Relaxed structures from a DFT study of Cl on P's site in GaP (F-43m)

They can include metastable forms, forms that only their symmetry keeps from distorting, and reference structures, such as a clean host or a free molecule. Many lattices were held, and may come from another functional. Learned potentials proposed many of the starting structures, and made any amorphous part.

A supercell with the defect (1 Cl, 108 Ga and 107 P atoms, charge +2), relaxed in r2SCAN:
216
Lattice="0 0 16.3558 0 16.3559 0 -16.3559 0 0" pbc="T T T"
Ga -5.456 0.005 -0.001
Ga -13.626 2.722 -0.001
Ga -10.899 5.448 -0.001
Ga -0.004 5.415 0.005
Ga -13.593 8.182 0.005
Ga -5.49 10.9 0.004
Ga -8.183 13.634 -0.001
Ga -2.722 13.668 0.004
P -14.973 6.795 1.337
P -4.108 12.286 1.335
P -14.989 1.363 1.363
P -9.541 1.363 1.363
P -4.093 1.363 1.363
P -12.26 4.083 1.359
P -6.821 4.082 1.368
P -1.363 4.069 1.363
P -9.541 6.811 1.363
P -4.108 6.795 1.39
P -12.247 9.54 1.363
P -6.835 9.541 1.363
Cl -1.358 9.534 1.37
P -14.973 12.286 1.39
P -9.541 12.27 1.363
P -12.26 14.999 1.368
P -6.821 14.999 1.358
P -1.363 15.013 1.363
Ga -13.626 0.004 2.727
Ga -8.181 0.003 2.73
Ga -2.732 0.012 2.732
Ga -16.349 2.714 2.733
Ga -10.9 2.722 2.73
Ga -5.455 2.722 2.727
Ga -13.607 5.429 2.739
Ga -8.182 5.448 2.727
Ga -2.721 5.415 2.722
Ga -10.892 8.171 2.733
Ga -5.489 8.182 2.722
Ga -13.593 10.899 2.722
Ga -8.19 10.91 2.732
Ga -10.9 13.633 2.727
Ga -5.475 13.653 2.738
Ga -0.005 13.667 2.722
Ga -16.178 8 2.904
Ga -2.909 11.086 2.909
P -12.265 1.362 4.091
P -6.816 1.363 4.09
P -1.363 1.363 4.093
P -14.991 4.084 4.091
P -9.54 4.087 4.091
P -4.092 4.085 4.093
P -12.262 6.813 4.091
P -6.818 6.811 4.093
P -1.389 6.795 4.109
P -9.541 9.541 4.093
P -4.108 9.514 4.109
P -14.973 9.567 4.108
P -12.263 12.27 4.093
P -6.819 12.268 4.09
P -1.336 12.286 4.109
P -14.989 14.996 4.092
P -9.541 14.994 4.09
P -4.09 14.997 4.09
Ga -10.903 0.001 5.455
Ga -5.457 0.004 5.457
Ga 0.002 0.004 5.456
Ga -13.624 2.721 5.458
Ga -8.179 2.725 5.455
Ga -2.727 2.721 5.456
Ga -16.343 5.429 5.475
Ga -10.899 5.446 5.458
Ga -5.454 5.449 5.455
Ga -13.607 8.165 5.475
Ga -8.182 8.176 5.456
Ga -2.721 8.182 5.489
Ga -10.899 10.905 5.456
Ga -5.475 10.916 5.475
Ga -0.004 10.899 5.489
Ga -13.627 13.632 5.455
Ga -8.182 13.635 5.457
Ga -2.738 13.653 5.475
P -14.991 1.362 6.816
P -9.541 1.363 6.816
P -4.09 1.363 6.816
P -12.265 4.087 6.817
P -6.815 4.089 6.815
P -1.367 4.083 6.821
P -14.991 6.813 6.82
P -9.541 6.813 6.816
P -4.092 6.811 6.819
P -12.261 9.545 6.821
P -6.821 9.536 6.821
P -1.363 9.54 6.835
P -14.989 12.27 6.819
P -9.541 12.268 6.816
P -4.09 12.268 6.819
P -12.267 14.993 6.815
P -6.816 14.994 6.816
P -1.358 14.999 6.821
Ga -13.627 0.001 8.179
Ga -8.18 0.002 8.18
Ga -2.729 0.004 8.182
Ga -16.352 2.722 8.182
Ga -10.902 2.724 8.18
Ga -5.454 2.725 8.179
Ga -13.624 5.446 8.182
Ga -8.179 5.449 8.179
Ga -2.727 5.448 8.182
Ga -16.349 8.171 8.19
Ga -10.9 8.174 8.182
Ga -5.455 8.177 8.182
Ga -13.626 10.905 8.182
Ga -8.182 10.907 8.182
Ga -2.732 10.91 8.189
Ga -10.903 13.632 8.179
Ga -5.457 13.635 8.182
Ga 0.001 13.633 8.182
P -12.266 1.363 9.541
P -6.816 1.363 9.541
P -1.363 1.363 9.541
P -14.991 4.087 9.541
P -9.541 4.088 9.541
P -4.09 4.088 9.541
P -12.265 6.813 9.541
P -6.816 6.813 9.541
P -1.363 6.811 9.541
P -14.989 9.541 9.541
P -9.541 9.541 9.541
P -4.093 9.541 9.541
P -12.266 12.268 9.541
P -6.817 12.269 9.541
P -1.363 12.27 9.541
P -14.991 14.994 9.541
P -9.541 14.994 9.541
P -4.091 14.995 9.541
Ga -16.352 0.004 10.9
Ga -10.902 0.002 10.902
Ga -5.455 0.001 10.903
Ga -13.627 2.725 10.903
Ga -8.18 2.724 10.902
Ga -2.729 2.722 10.9
Ga -10.903 5.449 10.903
Ga -5.457 5.446 10.9
Ga 0.002 5.448 10.9
Ga -13.626 8.176 10.9
Ga -8.181 8.174 10.9
Ga -2.732 8.171 10.892
Ga -16.349 10.91 10.892
Ga -10.9 10.907 10.9
Ga -5.456 10.905 10.899
Ga -13.624 13.635 10.9
Ga -8.179 13.633 10.903
Ga -2.727 13.634 10.899
P -1.363 9.541 12.247
P -14.991 1.363 12.266
P -9.541 1.363 12.266
P -4.091 1.363 12.265
P -12.267 4.089 12.267
P -6.816 4.088 12.265
P -1.358 4.083 12.261
P -14.989 6.812 12.263
P -9.541 6.813 12.266
P -4.09 6.814 12.263
P -12.26 9.536 12.261
P -6.821 9.546 12.261
P -14.992 12.268 12.263
P -9.541 12.269 12.265
P -4.093 12.271 12.263
P -12.266 14.994 12.265
P -6.816 14.994 12.266
P -1.368 14.999 12.26
Ga -13.624 0.004 13.624
Ga -8.179 0.001 13.627
Ga -2.727 0.005 13.626
Ga -10.903 2.725 13.627
Ga -5.457 2.722 13.624
Ga 0.001 2.722 13.626
Ga -13.627 5.449 13.628
Ga -8.182 5.446 13.624
Ga -2.738 5.429 13.607
Ga -10.9 8.176 13.626
Ga -5.475 8.166 13.607
Ga -0.005 8.182 13.593
Ga -13.607 10.916 13.606
Ga -8.183 10.905 13.626
Ga -2.722 10.9 13.592
Ga -10.9 13.635 13.624
Ga -5.455 13.633 13.627
Ga -16.344 13.653 13.606
P -12.265 1.363 14.991
P -6.817 1.363 14.991
P -1.363 1.363 14.989
P -14.989 4.085 14.99
P -9.541 4.088 14.991
P -4.09 4.085 14.992
P -12.263 6.811 14.99
P -6.819 6.814 14.992
P -1.336 6.795 14.974
P -14.973 9.514 14.974
P -9.541 9.541 14.989
P -4.108 9.569 14.973
P -12.263 12.268 14.992
P -6.819 12.271 14.989
P -1.391 12.286 14.973
P -14.992 14.997 14.992
P -9.541 14.994 14.991
P -4.093 14.997 14.989
Ga -2.909 7.995 16.173
Ga -16.172 11.088 16.172
Ga -16.349 0.012 16.349
Ga -2.732 2.715 16.349
Ga -5.475 5.429 16.344
Ga -8.19 8.171 16.349
Ga -10.892 10.91 16.349
Ga -13.607 13.653 16.344
Ga -10.9 0.004 16.353
Ga -8.182 2.722 16.353
